Relaxed structures from a DFT study of these cases:
- Au (Fm-3m)
- pseudomorphic Au on Re(0001)

They can include metastable forms and reference structures, such as a clean host or a free molecule. Learned potentials proposed many of the starting structures, and made any amorphous part.

Whole layers (AuRe8), relaxed in r2SCAN+rVV10 with the first 2 atoms held:
9
Lattice="2.7515 0 0 1.3758 2.3829 0 0 0 37.6" pbc="T T F"
Re 0 0 2
Re 2.752 1.589 4.226
Re 2.751 0.001 6.49
Re 2.75 1.589 8.671
Re 2.749 0.001 10.951
Re 2.75 1.59 13.12
Re 2.75 0.001 15.422
Re 2.75 1.589 17.521
Au 2.751 0 19.985

Whole layers (AuRe8), relaxed in r2SCAN+rVV10 with the first 2 atoms held:
9
Lattice="2.7515 0 0 1.3758 2.3829 0 0 0 37.6" pbc="T T F"
Re 0 0 2
Re 2.752 1.589 4.226
Re 2.752 0.002 6.492
Re 2.752 1.592 8.672
Re 2.752 0.005 10.951
Re 2.752 1.595 13.121
Re 2.752 0.006 15.417
Re 2.752 1.595 17.526
Au 1.376 0.8 20.018

Whole layers (AuRe8), relaxed in PBEsol with the first 2 atoms held:
9
Lattice="2.7509 0 0 1.3755 2.3824 0 0 0 37.5917" pbc="T T F"
Re 0 0 2
Re 2.751 1.588 4.225
Re 1.378 2.38 6.48
Re 2.756 1.583 8.661
Re 1.383 2.375 10.93
Re 2.76 1.579 13.101
Re 1.385 2.372 15.39
Re 2.761 1.578 17.493
Au 1.386 2.372 19.925

Whole layers (AuRe8), relaxed in rev-vdW-DF2 with the first 2 atoms held:
9
Lattice="2.7676 0 0 1.3838 2.3968 0 0 0 37.82" pbc="T T F"
Re 0 0 2.012
Re 2.768 1.598 4.251
Re 2.767 0 6.521
Re 2.767 1.598 8.71
Re 2.767 0.001 10.995
Re 2.767 1.599 13.174
Re 2.766 0.001 15.479
Re 2.766 1.599 17.589
Au 2.766 0.001 20.063

Whole layers (AuRe8), relaxed in RPBE with the first 2 atoms held:
9
Lattice="2.7849 0 0 1.3924 2.4118 0 0 0 38.0565" pbc="T T F"
Re 0 0 2.024
Re 2.785 1.608 4.278
Re 1.394 2.411 6.563
Re 2.787 1.606 8.769
Re 1.396 2.41 11.072
Re 2.789 1.605 13.267
Re 1.396 2.409 15.592
Re 2.789 1.605 17.713
Au 1.395 2.41 20.243

Whole layers (Au2Re8), relaxed in r2SCAN+rVV10 with the first 2 atoms held:
10
Lattice="2.7515 0 0 1.3758 2.3829 0 0 0 37.6" pbc="T T F"
Re 0 0 2
Re 2.752 1.589 4.226
Re 2.751 0 6.49
Re 2.751 1.589 8.669
Re 2.75 0.001 10.951
Re 2.75 1.589 13.117
Re 2.75 0.001 15.429
Re 2.75 1.589 17.533
Au 2.75 0.001 19.947
Au 1.375 0.793 22.524

Whole layers (Au2Re8), relaxed in r2SCAN+rVV10 with the first 2 atoms held:
10
Lattice="2.7515 0 0 1.3758 2.3829 0 0 0 37.6" pbc="T T F"
Re 0 0 2
Re 2.752 1.589 4.226
Re 1.378 2.382 6.491
Re 2.754 1.587 8.669
Re 1.38 2.38 10.951
Re 2.757 1.585 13.118
Re 1.382 2.378 15.429
Re 2.759 1.583 17.533
Au 1.387 2.374 19.955
Au 2.764 1.576 22.552

Whole layers (Au2Re8), relaxed in PBEsol with the first 2 atoms held:
10
Lattice="2.7509 0 0 1.3755 2.3824 0 0 0 37.5917" pbc="T T F"
Re 0 0 2
Re 2.751 1.588 4.225
Re 2.749 0.002 6.48
Re 2.749 1.591 8.659
Re 2.747 0.004 10.929
Re 2.747 1.593 13.098
Re 2.746 0.007 15.396
Re 2.745 1.596 17.506
Au 2.743 0.013 19.894
Au 1.358 0.826 22.426

Whole layers (Au2Re8), relaxed in rev-vdW-DF2 with the first 2 atoms held:
10
Lattice="2.7676 0 0 1.3838 2.3968 0 0 0 37.82" pbc="T T F"
Re 0 0 2.012
Re 2.768 1.598 4.251
Re 0.002 0 6.521
Re 2.77 1.599 8.708
Re 0.004 0.001 10.994
Re 2.772 1.599 13.171
Re 0.007 0.001 15.485
Re 2.776 1.599 17.601
Au 0.014 0.001 20.028
Au 1.42 0.803 22.631

Whole layers (Au2Re8), relaxed in RPBE with the first 2 atoms held:
10
Lattice="2.7849 0 0 1.3924 2.4118 0 0 0 38.0565" pbc="T T F"
Re 0 0 2.024
Re 2.785 1.608 4.278
Re 2.784 0.001 6.563
Re 2.784 1.609 8.768
Re 2.783 0.001 11.072
Re 2.782 1.609 13.265
Re 2.781 0.002 15.599
Re 2.781 1.61 17.725
Au 2.778 0.004 20.201
Au 1.363 0.821 22.922

Whole layers (Au3Re8), relaxed in r2SCAN+rVV10 with the first 2 atoms held:
11
Lattice="2.7515 0 0 1.3758 2.3829 0 0 0 37.6" pbc="T T F"
Re 0 0 2
Re 2.752 1.589 4.226
Re 0.001 0.001 6.492
Re 2.753 1.59 8.669
Re 0.002 0.002 10.954
Re 2.754 1.591 13.118
Re 0.003 0.003 15.437
Re 2.755 1.592 17.54
Au 0.006 0.006 19.936
Au 1.388 0.803 22.443
Au 2.783 1.602 25.058

Whole layers (Au3Re8), relaxed in r2SCAN+rVV10 with the first 2 atoms held:
11
Lattice="2.7515 0 0 1.3758 2.3829 0 0 0 37.6" pbc="T T F"
Re 0 0 2
Re 2.752 1.589 4.226
Re 1.376 2.381 6.492
Re 2.753 1.586 8.669
Re 1.378 2.378 10.954
Re 2.754 1.583 13.118
Re 1.379 2.376 15.436
Re 2.755 1.581 17.539
Au 1.38 2.372 19.935
Au 1.389 0.755 22.445
Au 1.392 2.317 25.065

Whole layers (Au3Re8), relaxed in PBEsol with the first 2 atoms held:
11
Lattice="2.7509 0 0 1.3755 2.3824 0 0 0 37.5917" pbc="T T F"
Re 0 0 2
Re 2.751 1.588 4.225
Re 0.002 0.001 6.481
Re 2.754 1.589 8.659
Re 0.005 0.002 10.931
Re 2.757 1.591 13.099
Re 0.008 0.004 15.402
Re 2.76 1.593 17.51
Au 0.014 0.007 19.887
Au 1.418 0.815 22.37
Au 2.814 1.622 24.93

Whole layers (Au3Re8), relaxed in rev-vdW-DF2 with the first 2 atoms held:
11
Lattice="2.7676 0 0 1.3838 2.3968 0 0 0 37.82" pbc="T T F"
Re 0 0 2.012
Re 2.768 1.598 4.251
Re 4.149 2.396 6.521
Re 2.764 1.596 8.706
Re 4.146 2.394 10.994
Re 2.762 1.594 13.168
Re 4.144 2.391 15.487
Re 2.759 1.592 17.602
Au 4.138 2.388 20.012
Au 1.341 0.767 22.547
Au 2.7 1.55 25.182

Whole layers (Au3Re8), relaxed in RPBE with the first 2 atoms held:
11
Lattice="2.7849 0 0 1.3924 2.4118 0 0 0 38.0565" pbc="T T F"
Re 0 0 2.024
Re 2.785 1.608 4.278
Re 1.393 2.409 6.564
Re 2.785 1.604 8.767
Re 1.393 2.406 11.073
Re 2.785 1.601 13.264
Re 1.393 2.403 15.604
Re 2.786 1.599 17.73
Au 1.396 2.402 20.187
Au 1.421 0.815 22.809
Au 2.828 1.646 25.588

Whole layers (AuRe8), relaxed in r2SCAN+rVV10 with the first 2 atoms held:
9
Lattice="2.7515 0 0 1.3758 2.3829 0 0 0 37.6" pbc="T T F"
Re 0 0 2
Re 2.752 1.589 4.226
Re 1.377 2.382 6.462
Re 2.754 1.587 8.705
Re 1.38 2.38 10.896
Re 2.756 1.586 13.205
Re 1.381 2.38 15.32
Au 2.757 1.585 17.727
Re 1.382 2.379 20.093

Whole layers (AuRe8), relaxed in r2SCAN+rVV10 with the first 2 atoms held:
9
Lattice="2.7515 0 0 1.3758 2.3829 0 0 0 37.6" pbc="T T F"
Re 0 0 2
Re 2.752 1.589 4.226
Re 2.752 0.001 6.464
Re 2.752 1.59 8.704
Re 2.752 0.002 10.899
Re 2.752 1.592 13.202
Re 2.752 0.004 15.32
Au 2.752 1.594 17.716
Re 1.376 0.799 20.068

Whole layers (AuRe8), relaxed in PBEsol with the first 2 atoms held:
9
Lattice="2.7509 0 0 1.3755 2.3824 0 0 0 37.5917" pbc="T T F"
Re 0 0 2
Re 2.751 1.588 4.225
Re 1.375 2.379 6.459
Re 2.751 1.583 8.688
Re 1.375 2.376 10.884
Re 2.751 1.579 13.173
Re 1.375 2.373 15.296
Au 2.751 1.578 17.682
Re 1.375 0.783 20.02

Whole layers (AuRe8), relaxed in rev-vdW-DF2 with the first 2 atoms held:
9
Lattice="2.7676 0 0 1.3838 2.3968 0 0 0 37.82" pbc="T T F"
Re 0 0 2.012
Re 2.768 1.598 4.251
Re 0 0 6.496
Re 2.768 1.598 8.737
Re 1.384 2.396 10.944
Re 2.768 1.597 13.248
Re 1.384 2.396 15.379
Au 2.768 1.597 17.792
Re 1.384 0.797 20.159

Whole layers (AuRe8), relaxed in RPBE with the first 2 atoms held:
9
Lattice="2.7849 0 0 1.3924 2.4118 0 0 0 38.0565" pbc="T T F"
Re 0 0 2.024
Re 2.785 1.608 4.278
Re 0 0 6.538
Re 2.785 1.607 8.8
Re 1.392 2.41 11.02
Re 2.785 1.607 13.347
Re 1.392 2.41 15.488
Au 2.785 1.606 17.938
Re 1.392 0.802 20.334
